Relaxed surfaces of Ba3O14 (Amm2)

Miller indices refer to the conventional cell with roughly a = 12.7 Å, b = 4.8 Å, c = 8.3 Å. A slab's termination, or an adsorbate's site, needn't be the most stable one. Unless it was free, the lattice is the bulk crystal's, which may come from another functional.

A (100) slab (6 Ba and 28 O atoms, net moment 16 μB), relaxed in r2SCAN+rVV10 with the first 10 atoms held:
34
Lattice="4.7814 0 0 -0.0155 8.2906 0 0 0 28.56" pbc="T T F"
O 0.023 0.013 13.596
O 0.02 2.778 13.633
O 2.405 4.158 13.596
O 2.403 6.923 13.633
Ba 2.413 1.396 14.28
Ba 0.014 5.541 14.28
O 0.02 2.778 14.927
O 2.403 6.923 14.927
O 0.023 0.013 14.964
O 2.405 4.158 14.964
O 2.891 0.412 7.386
O 3.989 0.328 7.881
O 0.016 2.773 9.901
O 2.395 6.92 9.909
O 0.009 5.534 10.138
O 2.415 1.39 10.154
Ba 0.021 0.011 10.834
Ba 2.404 4.153 10.84
O 0.016 2.774 11.207
O 2.394 6.915 11.215
O 2.404 1.4 11.502
O 0.009 5.535 11.487
O 2.408 1.39 17.073
O 0.005 5.545 17.058
O 0.011 2.77 17.345
O 2.399 6.919 17.353
Ba 0.021 0.008 17.72
Ba 2.404 4.156 17.726
O 2.407 1.389 18.422
O 0.017 5.535 18.406
O 0.012 2.775 18.651
O 2.399 6.918 18.659
O 1.59 4.474 20.679
O 0.493 4.558 21.174
